Relaxed structures from a DFT study of these cases:
- TiCl4 adsorbed on a full inhibitor layer of (dimethylamino)trimethylsilane (bound by SiMe3(NMe2) → SiC5H14N* + ½ H2; 1.9 per nm²) on bare Ru(0001)
- the reaction [C5H14NSi]* + TiCl4 → Cl* + [C5H14NSi]TiCl3* at a full inhibitor layer of (dimethylamino)trimethylsilane (bound by SiMe3(NMe2) → SiC5H14N* + ½ H2; 1.9 per nm²) on bare Ru(0001)
- the reaction TiCl4 → TiCl3* + Cl* at a full inhibitor layer of (dimethylamino)trimethylsilane (bound by SiMe3(NMe2) → SiC5H14N* + ½ H2; 1.9 per nm²) on bare Ru(0001)
- the reaction TiCl4 → TiCl4* (between the inhibitors) at a full inhibitor layer of (dimethylamino)trimethylsilane (bound by SiMe3(NMe2) → SiC5H14N* + ½ H2; 1.9 per nm²) on bare Ru(0001)
- TiCl4 adsorbed on a full inhibitor layer of (dimethylamino)trimethylsilane (bound by SiMe3(NMe2) → SiC5H14N* + ½ H2; 1.9 per nm²), less one molecule per cell, on bare Ru(0001)
- the reaction TiCl4 → TiCl3* + Cl* at a full inhibitor layer of (dimethylamino)trimethylsilane (bound by SiMe3(NMe2) → SiC5H14N* + ½ H2; 1.9 per nm²), less one molecule per cell, on bare Ru(0001)

They can include metastable forms and reference structures, such as a clean host or a free molecule. Learned potentials proposed many of the starting structures, and made any amorphous part.

A slab (C15Cl4H42N3Ru100Si3Ti), relaxed in r2SCAN+rVV10 with the first 50 atoms held:
168
Lattice="13.485 0 0 -6.7425 11.6784 0 0 0 27.5" pbc="T T F"
Ru 0 1.557 6
Ru 2.697 1.557 6
Ru 5.394 1.557 6
Ru 8.091 1.557 6
Ru 10.788 1.557 6
Ru -1.349 3.893 6
Ru 1.348 3.893 6
Ru 4.045 3.893 6
Ru 6.742 3.893 6
Ru 9.439 3.893 6
Ru -2.697 6.229 6
Ru 0 6.229 6
Ru 2.697 6.229 6
Ru 5.394 6.229 6
Ru 8.091 6.229 6
Ru -4.046 8.564 6
Ru -1.349 8.564 6
Ru 1.348 8.564 6
Ru 4.045 8.564 6
Ru 6.742 8.564 6
Ru -5.394 10.9 6
Ru -2.697 10.9 6
Ru 0 10.9 6
Ru 2.697 10.9 6
Ru 5.394 10.9 6
Ru 1.348 0.779 8.126
Ru 4.045 0.779 8.126
Ru 6.742 0.779 8.126
Ru 9.439 0.779 8.126
Ru 12.136 0.779 8.126
Ru 0 3.114 8.126
Ru 2.697 3.114 8.126
Ru 5.394 3.114 8.126
Ru 8.091 3.114 8.126
Ru 10.788 3.114 8.126
Ru -1.349 5.45 8.126
Ru 1.348 5.45 8.126
Ru 4.045 5.45 8.126
Ru 6.742 5.45 8.126
Ru 9.439 5.45 8.126
Ru -2.697 7.786 8.126
Ru 0 7.786 8.126
Ru 2.697 7.786 8.126
Ru 5.394 7.786 8.126
Ru 8.091 7.786 8.126
Ru -4.046 10.121 8.126
Ru -1.349 10.121 8.126
Ru 1.348 10.121 8.126
Ru 4.045 10.121 8.126
Ru 6.742 10.121 8.126
Ru 0.003 1.568 10.247
Ru 2.695 1.564 10.249
Ru 4.052 3.902 10.25
Ru 8.079 6.227 10.247
Ru -1.342 8.561 10.249
Ru 4.035 8.566 10.248
Ru 0.01 10.891 10.248
Ru 5.397 1.564 10.256
Ru 8.09 1.563 10.253
Ru 10.783 1.553 10.252
Ru -1.336 3.891 10.256
Ru 1.345 3.889 10.26
Ru 6.739 3.903 10.255
Ru 9.444 3.891 10.252
Ru -2.693 6.223 10.256
Ru 0.003 6.219 10.25
Ru 2.696 6.228 10.257
Ru 5.399 6.225 10.261
Ru -4.058 8.555 10.252
Ru 1.347 8.571 10.261
Ru 6.737 8.561 10.25
Ru -5.396 10.914 10.252
Ru -2.683 10.894 10.252
Ru 2.689 10.891 10.256
Ru 5.386 10.9 10.256
Ru 1.344 0.746 12.327
Ru 4.06 0.797 12.281
Ru 6.732 0.818 12.278
Ru 9.458 0.792 12.29
Ru 12.108 0.751 12.276
Ru 2.731 3.13 12.311
Ru 5.396 3.097 12.29
Ru 8.098 3.09 12.291
Ru 10.768 3.122 12.29
Ru 9.48 5.437 12.276
Ru -1.363 5.456 12.29
Ru 1.374 5.468 12.292
Ru 4.017 5.462 12.292
Ru -2.686 7.764 12.283
Ru 0.003 7.75 12.313
Ru 2.705 7.756 12.29
Ru 5.366 7.801 12.311
Ru 8.124 7.795 12.329
Ru -4.045 10.122 12.277
Ru -1.373 10.142 12.328
Ru 4.061 10.128 12.29
Ru 6.721 10.123 12.283
Ru -0.008 3.103 12.391
Ru 6.759 5.445 12.39
Ru 1.346 10.136 12.392
C 1.293 0.304 14.418
C 8.535 7.958 14.421
C -1.717 10.408 14.421
H 2.976 3.531 14.478
H 0.234 7.332 14.47
H 4.897 7.804 14.48
H 9.122 0.455 14.619
H 11.231 2.986 14.614
H 7.975 3.547 14.613
H 7.347 0.633 14.728
H 11.966 1.361 14.715
N -0.128 2.975 14.655
H 9.019 4.994 14.72
N 6.926 5.397 14.655
H -3.966 7.558 14.714
N 1.305 10.299 14.657
H -6.284 11.327 14.713
H -1.86 11.46 14.716
H -4.983 9.004 14.766
H -2.605 9.856 14.767
H -4.524 11.493 14.762
H 5.615 3.756 14.862
H 0.871 4.826 14.938
H -0.898 4.929 14.867
H 4.823 5.342 14.935
H 2.408 8.506 14.93
H 3.383 9.986 14.863
C 8.203 0.032 15.063
C 12.057 2.401 15.056
C 8.07 4.554 15.057
C -0.056 4.333 15.24
C 5.713 4.783 15.237
C 2.445 9.554 15.236
Si 1.191 1.906 15.333
Si 7.196 7.072 15.336
C -0.23 7.825 15.347
Si -0.28 9.69 15.333
H 3.632 2.198 15.436
C 2.782 2.881 15.353
H -1.246 7.429 15.434
C 5.557 7.964 15.355
H 5.723 9.042 15.436
H 11.93 2.426 16.144
H 8.108 4.43 16.145
H 8.293 0.122 16.151
H 2.799 3.551 16.219
H 0.345 7.474 16.211
H 4.968 7.645 16.222
H -0.12 4.297 16.336
H 5.773 4.742 16.333
H 2.449 9.623 16.332
C 0.762 1.58 17.132
C 7.691 6.86 17.135
C -0.348 10.217 17.134
H -0.08 0.895 17.246
H 8.703 6.467 17.249
H -0.516 11.289 17.253
H 1.631 1.11 17.603
H 7.67 7.848 17.605
H -1.193 9.701 17.601
H 0.537 2.485 17.704
H 7.015 6.218 17.706
H 0.546 9.951 17.706
Cl 10.483 0.53 17.946
Cl 7.366 2.327 17.932
Cl 10.481 4.129 17.927
Ti 9.442 2.332 18.712
Cl 9.437 2.345 20.902

A slab (C15Cl4H42N3Ru100Si3Ti), relaxed in r2SCAN+rVV10 with the first 50 atoms held:
168
Lattice="13.485 0 0 -6.7425 11.6784 0 0 0 27.5" pbc="T T F"
Ru 0 1.557 6
Ru 2.697 1.557 6
Ru 5.394 1.557 6
Ru 8.091 1.557 6
Ru 10.788 1.557 6
Ru -1.349 3.893 6
Ru 1.348 3.893 6
Ru 4.045 3.893 6
Ru 6.742 3.893 6
Ru 9.439 3.893 6
Ru -2.697 6.229 6
Ru 0 6.229 6
Ru 2.697 6.229 6
Ru 5.394 6.229 6
Ru 8.091 6.229 6
Ru -4.046 8.564 6
Ru -1.349 8.564 6
Ru 1.348 8.564 6
Ru 4.045 8.564 6
Ru 6.742 8.564 6
Ru -5.394 10.9 6
Ru -2.697 10.9 6
Ru 0 10.9 6
Ru 2.697 10.9 6
Ru 5.394 10.9 6
Ru 1.348 0.779 8.126
Ru 4.045 0.779 8.126
Ru 6.742 0.779 8.126
Ru 9.439 0.779 8.126
Ru 12.136 0.779 8.126
Ru 0 3.114 8.126
Ru 2.697 3.114 8.126
Ru 5.394 3.114 8.126
Ru 8.091 3.114 8.126
Ru 10.788 3.114 8.126
Ru -1.349 5.45 8.126
Ru 1.348 5.45 8.126
Ru 4.045 5.45 8.126
Ru 6.742 5.45 8.126
Ru 9.439 5.45 8.126
Ru -2.697 7.786 8.126
Ru 0 7.786 8.126
Ru 2.697 7.786 8.126
Ru 5.394 7.786 8.126
Ru 8.091 7.786 8.126
Ru -4.046 10.121 8.126
Ru -1.349 10.121 8.126
Ru 1.348 10.121 8.126
Ru 4.045 10.121 8.126
Ru 6.742 10.121 8.126
Ru 2.696 1.557 10.226
Ru 4.048 3.895 10.243
Ru 6.744 3.893 10.249
Ru -2.695 6.217 10.249
Ru -4.052 8.57 10.232
Ru -1.336 8.572 10.248
Ru 4.039 8.561 10.246
Ru 6.758 8.551 10.246
Ru -5.394 10.915 10.212
Ru -2.696 10.896 10.23
Ru 0.002 10.892 10.234
Ru 2.701 10.89 10.248
Ru 5.38 10.891 10.246
Ru 5.399 1.54 10.26
Ru 0.004 1.577 10.251
Ru 8.088 1.55 10.264
Ru 10.781 1.563 10.253
Ru -1.333 3.887 10.266
Ru 1.347 3.886 10.255
Ru 9.439 3.892 10.258
Ru -0.002 6.224 10.254
Ru 2.701 6.224 10.26
Ru 5.399 6.218 10.26
Ru 8.089 6.221 10.258
Ru 1.338 8.57 10.26
Ru 1.312 0.75 12.324
Ru 4.04 0.805 12.298
Ru 6.7 0.787 12.291
Ru 9.461 0.794 12.295
Ru 12.145 0.76 12.3
Ru 2.735 3.091 12.277
Ru 5.378 3.055 12.278
Ru 8.104 3.085 12.294
Ru 10.762 3.131 12.296
Ru 4.008 5.442 12.293
Ru 9.472 5.43 12.292
Ru -1.358 5.457 12.291
Ru 1.362 5.461 12.295
Ru 0.031 7.74 12.317
Ru -2.713 7.782 12.308
Ru 2.701 7.759 12.285
Ru 5.411 7.804 12.325
Ru 8.025 7.773 12.347
Ru -3.983 10.099 12.321
Ru 4.055 10.103 12.277
Ru 6.767 10.129 12.27
Ru 0.028 3.152 12.407
Ru 6.74 5.377 12.388
Ru 1.399 10.146 12.389
Ru -1.348 10.088 12.526
C -2.818 9.391 13.831
C 0.081 0.305 14.059
H -2.729 8.234 14.086
H 12.44 0.558 14.183
C 6.911 7.992 14.188
H 5.767 7.884 14.258
H 6.883 10.976 14.511
H 9.59 0.317 14.599
Si -0.257 9.905 14.645
N 1.543 10.32 14.574
H 7.85 0.714 14.73
N 0.108 3.172 14.725
H 4.757 4.168 14.668
N 6.63 5.148 14.678
H 7.089 8.972 14.65
H 3.142 2.034 14.845
H 6.782 3.046 14.823
H 8.347 3.896 14.787
H -1.586 4.43 14.844
H 0.639 5.212 14.842
H 4.654 5.933 14.848
H 9.772 5.941 14.772
H 2.34 8.374 14.844
H -3.047 9.752 14.839
H 11.524 2.701 14.922
H 2.015 4.097 14.899
H 0.159 7.399 14.861
H 3.529 9.689 14.884
C 1.875 11.674 15.028
C 5.225 5.043 15.137
C -1.249 3.466 15.244
C 7.322 3.935 15.169
C 0.989 4.248 15.233
C 2.51 9.399 15.183
Si 0.709 1.551 15.301
Si 7.411 6.638 15.352
C -0.257 8.205 15.48
H 5.643 0.411 15.607
C 2.543 1.57 15.633
C 9.223 6.326 15.64
H 2.879 0.53 15.7
H -1.278 7.912 15.735
H -3.787 7.272 15.92
C -0.927 11.075 15.971
H 8.726 0.022 16.119
H 5.173 4.919 16.226
H -1.251 3.52 16.339
H 7.35 3.911 16.265
H 0.962 4.294 16.332
H 2.444 9.44 16.279
H -1.88 10.696 16.348
H 0.323 8.241 16.408
H 9.355 5.629 16.473
H 2.766 2.054 16.589
H -0.246 11.119 16.825
H 12.302 1.042 16.878
C -0.102 1.179 16.951
H 5.64 7.271 17.021
C 6.691 6.977 17.053
H 0.325 0.249 17.339
Cl 9.671 2.579 17.486
H 7.248 7.8 17.509
H 0.089 1.954 17.698
H 6.784 6.119 17.726
Cl 6.219 2.285 18.364
Cl 1.742 11.199 18.949
Ti 8.265 1.719 18.971
Cl 8.712 2.52 20.962

A slab (C15Cl4H42N3Ru100Si3Ti, net moment 0.6 μB), relaxed in r2SCAN+rVV10 with the first 50 atoms held:
168
Lattice="13.485 0 0 -6.7425 11.6784 0 0 0 27.5" pbc="T T F"
Ru 0 1.557 6
Ru 2.697 1.557 6
Ru 5.394 1.557 6
Ru 8.091 1.557 6
Ru 10.788 1.557 6
Ru -1.349 3.893 6
Ru 1.348 3.893 6
Ru 4.045 3.893 6
Ru 6.742 3.893 6
Ru 9.439 3.893 6
Ru -2.697 6.229 6
Ru 0 6.229 6
Ru 2.697 6.229 6
Ru 5.394 6.229 6
Ru 8.091 6.229 6
Ru -4.046 8.564 6
Ru -1.349 8.564 6
Ru 1.348 8.564 6
Ru 4.045 8.564 6
Ru 6.742 8.564 6
Ru -5.394 10.9 6
Ru -2.697 10.9 6
Ru 0 10.9 6
Ru 2.697 10.9 6
Ru 5.394 10.9 6
Ru 1.348 0.779 8.126
Ru 4.045 0.779 8.126
Ru 6.742 0.779 8.126
Ru 9.439 0.779 8.126
Ru 12.136 0.779 8.126
Ru 0 3.114 8.126
Ru 2.697 3.114 8.126
Ru 5.394 3.114 8.126
Ru 8.091 3.114 8.126
Ru 10.788 3.114 8.126
Ru -1.349 5.45 8.126
Ru 1.348 5.45 8.126
Ru 4.045 5.45 8.126
Ru 6.742 5.45 8.126
Ru 9.439 5.45 8.126
Ru -2.697 7.786 8.126
Ru 0 7.786 8.126
Ru 2.697 7.786 8.126
Ru 5.394 7.786 8.126
Ru 8.091 7.786 8.126
Ru -4.046 10.121 8.126
Ru -1.349 10.121 8.126
Ru 1.348 10.121 8.126
Ru 4.045 10.121 8.126
Ru 6.742 10.121 8.126
Ru 0.002 1.569 10.246
Ru 2.695 1.563 10.249
Ru 8.079 6.226 10.247
Ru -1.343 8.561 10.25
Ru 4.035 8.566 10.249
Ru 0.01 10.891 10.248
Ru 5.397 1.564 10.257
Ru 8.091 1.563 10.253
Ru 10.783 1.554 10.252
Ru -1.336 3.891 10.256
Ru 1.344 3.89 10.26
Ru 4.052 3.902 10.25
Ru 6.739 3.903 10.255
Ru 9.444 3.891 10.252
Ru -2.693 6.223 10.257
Ru 0.003 6.219 10.251
Ru 2.696 6.228 10.258
Ru 5.399 6.225 10.261
Ru -4.058 8.555 10.252
Ru 1.347 8.571 10.262
Ru 6.737 8.561 10.25
Ru -5.396 10.914 10.252
Ru -2.683 10.894 10.253
Ru 2.69 10.891 10.256
Ru 5.386 10.9 10.257
Ru 1.344 0.746 12.325
Ru 4.06 0.795 12.282
Ru 6.733 0.817 12.278
Ru 9.458 0.792 12.29
Ru 12.108 0.752 12.276
Ru 2.73 3.129 12.312
Ru 5.397 3.097 12.29
Ru 8.098 3.09 12.291
Ru 10.768 3.122 12.29
Ru 9.479 5.438 12.276
Ru -1.364 5.455 12.29
Ru 1.374 5.466 12.292
Ru 4.017 5.463 12.292
Ru -2.687 7.765 12.284
Ru 0.003 7.751 12.313
Ru 2.704 7.756 12.29
Ru 5.366 7.801 12.311
Ru 8.124 7.795 12.328
Ru -4.045 10.121 12.278
Ru -1.373 10.142 12.327
Ru 4.061 10.129 12.291
Ru 6.723 10.124 12.284
Ru -0.007 3.102 12.389
Ru 6.758 5.446 12.39
Ru 1.344 10.135 12.392
C 1.295 0.306 14.415
C 8.531 7.956 14.418
C -1.717 10.403 14.419
H 2.975 3.538 14.468
H 0.24 7.33 14.461
H 4.893 7.803 14.472
H 9.109 0.464 14.615
N -0.126 2.974 14.647
H 11.231 2.977 14.608
H 7.981 3.551 14.606
N 6.926 5.397 14.649
H 7.332 0.631 14.715
H 11.974 1.353 14.702
H 9.021 5.001 14.711
H -3.972 7.55 14.711
N 1.301 10.301 14.651
H -6.285 11.333 14.711
H -1.857 11.454 14.715
H -4.982 9.001 14.765
H -2.606 9.853 14.765
H -4.524 11.492 14.76
H 5.622 3.75 14.856
H 0.863 4.828 14.932
H -0.907 4.923 14.86
H 4.824 5.334 14.93
H 2.414 8.517 14.929
H 3.381 10.003 14.859
C 12.061 2.393 15.046
C 8.075 4.559 15.049
C 8.19 0.036 15.055
C -0.062 4.331 15.233
C 5.715 4.778 15.231
C 2.446 9.566 15.233
Si 1.194 1.909 15.332
C 2.782 2.889 15.345
Si 7.192 7.071 15.336
C -0.223 7.82 15.341
C 5.551 7.961 15.349
Si -0.279 9.686 15.334
H 3.635 2.211 15.433
H -1.237 7.419 15.431
H 5.714 9.039 15.435
H 8.276 0.134 16.142
H 11.931 2.413 16.132
H 8.115 4.431 16.136
H 2.796 3.564 16.207
H 0.357 7.467 16.2
H 4.958 7.638 16.212
H -0.129 4.295 16.329
H 5.777 4.735 16.327
H 2.451 9.638 16.328
C 0.765 1.583 17.129
C 7.687 6.859 17.133
C -0.348 10.212 17.133
H -0.076 0.897 17.244
H 8.699 6.467 17.248
H -0.515 11.283 17.254
H 1.634 1.115 17.6
H 7.664 7.846 17.605
H -1.191 9.695 17.601
H 0.538 2.488 17.7
H 7.012 6.215 17.702
H 0.547 9.946 17.703
Cl 10.513 4.125 17.845
Cl 10.489 0.546 17.853
Cl 7.318 2.355 17.878
Ti 9.421 2.344 18.651
Cl 9.329 2.351 20.851

A slab (C15Cl4H42N3Ru100Si3Ti), relaxed in r2SCAN+rVV10 with the first 50 atoms held:
168
Lattice="13.485 0 0 -6.7425 11.6784 0 0 0 27.5" pbc="T T F"
Ru 0 1.557 6
Ru 2.697 1.557 6
Ru 5.394 1.557 6
Ru 8.091 1.557 6
Ru 10.788 1.557 6
Ru -1.349 3.893 6
Ru 1.348 3.893 6
Ru 4.045 3.893 6
Ru 6.742 3.893 6
Ru 9.439 3.893 6
Ru -2.697 6.229 6
Ru 0 6.229 6
Ru 2.697 6.229 6
Ru 5.394 6.229 6
Ru 8.091 6.229 6
Ru -4.046 8.564 6
Ru -1.349 8.564 6
Ru 1.348 8.564 6
Ru 4.045 8.564 6
Ru 6.742 8.564 6
Ru -5.394 10.9 6
Ru -2.697 10.9 6
Ru 0 10.9 6
Ru 2.697 10.9 6
Ru 5.394 10.9 6
Ru 1.348 0.779 8.126
Ru 4.045 0.779 8.126
Ru 6.742 0.779 8.126
Ru 9.439 0.779 8.126
Ru 12.136 0.779 8.126
Ru 0 3.114 8.126
Ru 2.697 3.114 8.126
Ru 5.394 3.114 8.126
Ru 8.091 3.114 8.126
Ru 10.788 3.114 8.126
Ru -1.349 5.45 8.126
Ru 1.348 5.45 8.126
Ru 4.045 5.45 8.126
Ru 6.742 5.45 8.126
Ru 9.439 5.45 8.126
Ru -2.697 7.786 8.126
Ru 0 7.786 8.126
Ru 2.697 7.786 8.126
Ru 5.394 7.786 8.126
Ru 8.091 7.786 8.126
Ru -4.046 10.121 8.126
Ru -1.349 10.121 8.126
Ru 1.348 10.121 8.126
Ru 4.045 10.121 8.126
Ru 6.742 10.121 8.126
Ru 2.697 1.564 10.249
Ru 5.397 1.556 10.242
Ru -0.001 6.23 10.242
Ru 5.386 6.223 10.208
Ru -4.045 8.554 10.246
Ru 6.734 8.559 10.23
Ru -2.681 10.891 10.221
Ru 0.007 1.572 10.276
Ru 8.092 1.567 10.259
Ru 10.79 1.553 10.25
Ru -1.343 3.892 10.251
Ru 1.344 3.887 10.267
Ru 4.047 3.891 10.259
Ru 6.749 3.889 10.26
Ru 9.431 3.891 10.263
Ru -2.708 6.218 10.256
Ru 2.7 6.238 10.259
Ru 8.089 6.215 10.256
Ru -1.344 8.566 10.253
Ru 1.355 8.57 10.255
Ru 4.044 8.57 10.259
Ru -5.388 10.916 10.251
Ru 0.003 10.892 10.254
Ru 2.687 10.894 10.255
Ru 5.396 10.893 10.267
Ru 1.325 0.785 12.34
Ru 4.063 0.765 12.314
Ru 6.748 0.766 12.271
Ru 9.409 0.784 12.277
Ru 12.14 0.802 12.286
Ru 2.722 3.126 12.301
Ru 5.378 3.12 12.276
Ru 10.797 3.105 12.273
Ru 4.052 5.438 12.282
Ru -1.339 5.488 12.274
Ru 1.343 5.46 12.274
Ru 6.707 5.459 12.297
Ru 5.402 7.748 12.301
Ru -2.661 7.761 12.29
Ru -0.029 7.793 12.279
Ru 8.06 7.789 12.306
Ru -4.001 10.13 12.27
Ru 1.314 10.126 12.313
Ru 6.776 10.079 12.301
Ru 8.068 3.098 12.388
Ru -0.006 3.159 12.411
Ru 9.443 5.449 12.351
Ru 2.678 7.76 12.363
Ru -1.348 10.125 12.375
Ru 4.049 10.191 12.386
C -2.55 10.822 14.006
H 4.057 0.275 14.203
H -3.606 10.391 14.163
C 0.996 0.627 14.45
H 3.177 3.519 14.452
C 9.527 5.577 14.482
H 6.101 5.683 14.463
Ti 4.826 8.628 14.493
Cl 7.352 8.925 14.464
H 5.795 3.097 14.641
H 11.389 3.567 14.646
H 1.296 10.188 14.576
H -0.007 0.239 14.679
H 8.649 0.981 14.703
N 7.919 2.957 14.65
N -0.008 3.353 14.701
H 1.219 5.082 14.737
H 9.307 6.62 14.744
Cl 2.899 7.274 14.737
Cl 4.176 10.917 14.709
H 6.45 1.436 14.756
H 9.895 2.235 14.815
H -0.525 5.408 14.796
H -2.953 5.381 14.867
H -5.068 11.547 14.85
H 11.956 1.922 15.033
H -1.941 7.834 15.008
H 0.32 8.761 14.984
C 8.893 1.963 15.131
C 6.59 2.478 15.077
C 0.265 4.731 15.145
C -1.344 2.985 15.194
Si 1.198 2.181 15.39
C 2.872 3.007 15.385
Si 8.24 4.61 15.369
C 6.614 5.504 15.428
C 0.754 9.668 15.413
H 3.644 2.261 15.59
Si -1.914 10.235 15.71
H -3.439 8.316 15.814
C -2.351 8.428 15.833
H 6.791 6.491 15.861
N -0.241 10.506 16.025
H 5.879 5.003 16.063
H 1.525 9.372 16.131
H 8.872 1.873 16.224
H 6.485 2.511 16.173
H 2.919 3.771 16.168
H 0.316 4.795 16.242
H -1.453 3.207 16.265
H -1.987 8.005 16.774
Cl 5.159 8.401 16.804
H 7.928 0.105 16.889
H -3.954 10.982 16.867
H 4.016 0.564 16.989
C -2.886 11.162 17.015
C 0.764 1.925 17.202
C 8.737 4.331 17.161
C 0.262 11.266 17.156
H -0.132 1.316 17.334
H 9.729 3.889 17.267
H 6.282 0.336 17.478
H 8.763 5.311 17.647
H 1.589 1.389 17.68
H 8.028 3.715 17.72
H 0.633 2.861 17.752
H 0.488 10.618 18.014
H -2.63 10.812 18.019

A slab (C15H42N3Ru100Si3), relaxed in r2SCAN+rVV10 with the first 50 atoms held:
163
Lattice="13.485 0 0 -6.7425 11.6784 0 0 0 25" pbc="T T F"
Ru 0 1.557 6
Ru 2.697 1.557 6
Ru 5.394 1.557 6
Ru 8.091 1.557 6
Ru 10.788 1.557 6
Ru -1.349 3.893 6
Ru 1.348 3.893 6
Ru 4.045 3.893 6
Ru 6.742 3.893 6
Ru 9.439 3.893 6
Ru -2.697 6.229 6
Ru 0 6.229 6
Ru 2.697 6.229 6
Ru 5.394 6.229 6
Ru 8.091 6.229 6
Ru -4.046 8.564 6
Ru -1.349 8.564 6
Ru 1.348 8.564 6
Ru 4.045 8.564 6
Ru 6.742 8.564 6
Ru -5.394 10.9 6
Ru -2.697 10.9 6
Ru 0 10.9 6
Ru 2.697 10.9 6
Ru 5.394 10.9 6
Ru 1.348 0.779 8.126
Ru 4.045 0.779 8.126
Ru 6.742 0.779 8.126
Ru 9.439 0.779 8.126
Ru 12.136 0.779 8.126
Ru 0 3.114 8.126
Ru 2.697 3.114 8.126
Ru 5.394 3.114 8.126
Ru 8.091 3.114 8.126
Ru 10.788 3.114 8.126
Ru -1.349 5.45 8.126
Ru 1.348 5.45 8.126
Ru 4.045 5.45 8.126
Ru 6.742 5.45 8.126
Ru 9.439 5.45 8.126
Ru -2.697 7.786 8.126
Ru 0 7.786 8.126
Ru 2.697 7.786 8.126
Ru 5.394 7.786 8.126
Ru 8.091 7.786 8.126
Ru -4.046 10.121 8.126
Ru -1.349 10.121 8.126
Ru 1.348 10.121 8.126
Ru 4.045 10.121 8.126
Ru 6.742 10.121 8.126
Ru 2.696 1.558 10.249
Ru 5.396 1.557 10.248
Ru 0 6.224 10.249
Ru 8.086 6.223 10.247
Ru -4.049 8.557 10.244
Ru 1.351 8.566 10.246
Ru 4.039 8.566 10.249
Ru -2.679 10.892 10.221
Ru 0.009 1.566 10.258
Ru 8.087 1.564 10.255
Ru 10.787 1.552 10.259
Ru -1.344 3.892 10.253
Ru 1.346 3.889 10.265
Ru 4.047 3.897 10.254
Ru 6.746 3.895 10.261
Ru 9.429 3.885 10.264
Ru -2.706 6.22 10.25
Ru 2.694 6.232 10.25
Ru 5.383 6.233 10.251
Ru -1.349 8.57 10.258
Ru 6.738 8.567 10.257
Ru -5.391 10.91 10.256
Ru -0.001 10.895 10.253
Ru 2.695 10.9 10.26
Ru 5.394 10.899 10.251
Ru 9.44 0.749 12.298
Ru 1.304 0.762 12.34
Ru 4.057 0.758 12.314
Ru 6.751 0.764 12.281
Ru 12.105 0.77 12.288
Ru 2.72 3.129 12.305
Ru 5.371 3.123 12.281
Ru 10.79 3.097 12.277
Ru -1.343 5.481 12.272
Ru 1.368 5.473 12.288
Ru 4.031 5.466 12.295
Ru 6.712 5.481 12.301
Ru 9.449 5.456 12.339
Ru -2.687 7.764 12.283
Ru -0.001 7.789 12.307
Ru 2.711 7.783 12.302
Ru 5.373 7.8 12.3
Ru 8.066 7.801 12.281
Ru -4.034 10.101 12.305
Ru 1.351 10.125 12.31
Ru 4.045 10.129 12.305
Ru 6.746 10.085 12.298
Ru -0.01 3.142 12.397
Ru 8.069 3.104 12.393
Ru -1.354 10.121 12.396
C -2.602 10.806 14.007
H 4.008 0.255 14.208
H -3.663 10.373 14.157
C 0.894 0.492 14.434
H 0.215 7.865 14.435
H 3.095 3.443 14.468
C 9.595 5.622 14.464
H 6.059 5.746 14.452
H 13.354 0.132 14.634
H 5.754 3.374 14.579
H 11.347 3.494 14.595
H 8.567 1.091 14.746
H 6.289 1.678 14.721
N 7.863 3.081 14.681
N -0.051 3.259 14.692
H 9.414 6.677 14.71
H 1.265 10.168 14.69
H 1.188 4.982 14.785
H -0.553 5.306 14.787
H -2.895 5.383 14.853
H -5.198 11.394 14.853
H 11.884 1.841 14.961
H 9.785 2.315 15.114
C 6.489 2.705 15.052
C -1.4 2.897 15.151
C 0.222 4.627 15.163
C 8.745 2.046 15.258
Si 1.13 2.057 15.36
C 2.814 2.861 15.368
Si 8.252 4.739 15.351
C 6.67 5.731 15.374
H 3.593 2.108 15.506
H -1.144 7.457 15.523
C -0.204 8.004 15.473
H -3.425 8.196 15.539
H 6.914 6.777 15.584
C 0.862 10.121 15.73
Si -1.921 10.168 15.68
N -0.376 9.387 15.796
H 6.336 2.76 16.142
H 0.536 7.531 16.133
H 0.727 11.147 16.073
H -1.529 3.106 16.223
H 2.877 3.569 16.202
H 5.997 5.372 16.159
H 8.55 1.914 16.331
H 0.225 4.678 16.263
C -3.195 8.951 16.291
H 1.634 9.639 16.34
H -4.129 9.479 16.507
H 5.545 0.736 16.586
C -1.862 11.603 16.881
H 3.879 0.346 16.997
C 0.704 1.815 17.181
C 8.718 4.479 17.157
H -2.866 8.445 17.202
H -0.22 1.252 17.324
H 9.68 3.975 17.274
H 8.81 5.466 17.621
H 1.508 1.24 17.651
H 0.623 2.755 17.735
H 7.971 3.921 17.728
H -1.535 11.241 17.859
